Relaxed structures: AlSb/In0.5Al0.5As0.5625Sb0.4375 on GaSb(110)

Each layer is strained to the substrate's lattice, and an alloy is one quasirandom cell.

Bulk In0.5Al0.5As0.5625Sb0.4375, strained in its (110) plane (8 Al, 9 As, 8 In and 7 Sb atoms), relaxed in r2SCAN+rVV10:
32
Lattice="8.6394 0 0 0 12.218 0 0 0 8.5518" pbc="T T T"
Sb 2.026 4.674 1.04
In 4.233 12.132 1.02
In 0.044 0.051 1.101
Sb 6.655 4.55 1.143
In 4.376 6.147 1.114
Al 8.618 6.344 1.076
Sb 6.517 10.512 1.054
As 2.086 10.615 1.168
Sb 4.384 1.597 3.231
As 0.034 7.691 3.243
Al 2.015 9.246 3.239
Al 6.645 2.983 3.261
In 2.02 3.108 3.336
Sb 4.286 7.81 3.342
As 8.578 1.466 3.362
Al 6.625 9.137 3.352
As 2.01 10.712 5.248
Sb 6.511 4.68 5.272
Al 4.205 6.055 5.313
Al 0.074 6.238 5.339
As 6.654 10.623 5.349
Al 8.633 12.157 5.328
As 2.091 4.776 5.37
In 4.347 12.03 5.37
As 0.028 1.368 7.345
In 2.109 3.006 7.348
Al 6.641 9.125 7.328
As 4.276 1.454 7.435
In 6.51 2.903 7.435
As 8.573 7.597 7.447
Sb 4.396 7.699 7.361
In 2.033 9.218 7.459

A superlattice of the two layers (48 Al, 18 As, 16 In and 46 Sb atoms), relaxed in r2SCAN:
128
Lattice="8.6394 0 0 0 12.218 0 0 0 34.6422" pbc="T T T"
Al 4.335 0.059 1.016
Al 8.632 0.073 0.99
Al 8.619 6.214 0.958
Sb 6.498 10.701 0.986
Sb 2.135 4.659 1.126
Al 4.336 6.141 1.12
Sb 2.152 10.774 1.12
Sb 6.503 4.615 1.152
Sb 4.328 1.569 3.229
Sb 8.634 1.562 3.218
Sb 8.634 7.684 3.203
Al 6.483 9.24 3.225
Al 2.152 3.107 3.279
Al 6.49 3.113 3.324
Sb 4.326 7.689 3.28
Al 2.157 9.221 3.276
Al 0.002 0.054 5.421
Al 4.319 0.06 5.43
Al 0.001 6.174 5.42
Sb 6.479 10.736 5.431
Sb 2.16 4.627 5.46
Sb 6.481 4.635 5.494
Al 4.319 6.172 5.464
Sb 2.161 10.731 5.47
Sb 0.001 1.564 7.622
Sb 4.319 1.569 7.629
Al 2.157 3.11 7.644
Sb 0.001 7.679 7.63
Sb 4.319 7.688 7.646
Al 6.483 9.224 7.63
Al 6.483 3.108 7.667
Al 2.157 9.226 7.668
Al 0 0.057 9.82
Al 4.319 0.051 9.818
Sb 2.157 4.63 9.827
Al -0.001 6.176 9.839
Al 4.32 6.166 9.825
Sb 6.483 10.731 9.828
Sb 6.482 4.628 9.85
Sb 2.156 10.73 9.87
Sb 4.32 1.567 12.003
Sb 8.638 1.57 12.012
Al 2.159 3.107 12.005
Al 6.479 3.113 12.037
Sb 4.321 7.687 12.005
Al 6.48 9.227 12.032
Sb 8.637 7.681 12.051
Al 2.159 9.221 12.077
Al 0.009 0.038 14.19
Al 4.312 0.063 14.197
Sb 2.163 4.629 14.183
Sb 6.472 4.634 14.227
Al 0.005 6.161 14.249
Al 4.31 6.18 14.189
Sb 6.478 10.742 14.228
Sb 2.162 10.722 14.293
Sb 4.299 7.73 16.34
Sb 0.013 1.557 16.361
Sb 4.307 1.588 16.369
Al 2.139 3.119 16.364
Al 6.503 3.096 16.399
Al 6.497 9.185 16.396
Sb 0.009 7.658 16.469
Al 2.129 9.255 16.546
Sb 6.635 4.515 18.633
Sb 2.038 4.608 18.556
In 4.361 6.125 18.634
In 4.216 12.081 18.602
As 2.095 10.519 18.677
Sb 6.503 10.495 18.697
In 0.059 12.207 18.703
Al 8.63 6.262 18.76
Sb 4.378 1.541 20.812
Al 6.638 2.925 20.762
Al 2.024 9.194 20.79
As 8.58 1.417 20.945
In 2.024 3.055 20.875
As 0.041 7.642 20.871
Sb 4.288 7.751 20.896
Al 6.625 9.075 20.953
Sb 6.515 4.618 22.792
As 2.009 10.664 22.798
As 2.09 4.716 22.922
Al 4.205 5.995 22.867
Al 0.075 6.179 22.932
As 6.654 10.571 22.937
Al 8.631 12.11 22.91
In 4.347 11.98 22.952
As 0.028 1.321 24.925
In 2.114 2.958 24.917
Sb 4.4 7.631 24.927
Al 6.638 9.07 24.908
As 4.279 1.405 25.019
In 6.509 2.858 24.977
As 8.57 7.543 25.026
In 2.038 9.158 25.004
Sb 2.026 4.622 27.17
Al 8.616 6.29 27.196
Sb 6.512 10.458 27.182
In 4.232 12.088 27.161
In 0.041 12.215 27.229
Sb 6.656 4.494 27.252
In 4.378 6.096 27.253
As 2.088 10.563 27.259
As 0.036 7.641 29.346
Al 2.017 9.2 29.326
Sb 4.384 1.546 29.384
Al 6.646 2.929 29.377
As 8.579 1.415 29.492
In 2.019 3.063 29.478
Sb 4.283 7.753 29.496
Al 6.624 9.08 29.472
As 2.008 10.673 31.318
Sb 6.519 4.622 31.388
Al 0.069 6.192 31.431
As 2.087 4.717 31.529
Al 4.212 5.995 31.474
As 6.649 10.568 31.462
In 4.348 11.98 31.527
Al 8.625 12.116 31.467
As 0.017 1.325 33.507
In 2.128 2.956 33.534
As 8.561 7.566 33.507
In 2.054 9.137 33.477
Al 6.619 9.107 33.463
As 4.297 1.398 33.615
In 6.5 2.875 33.579
Sb 4.406 7.604 33.563
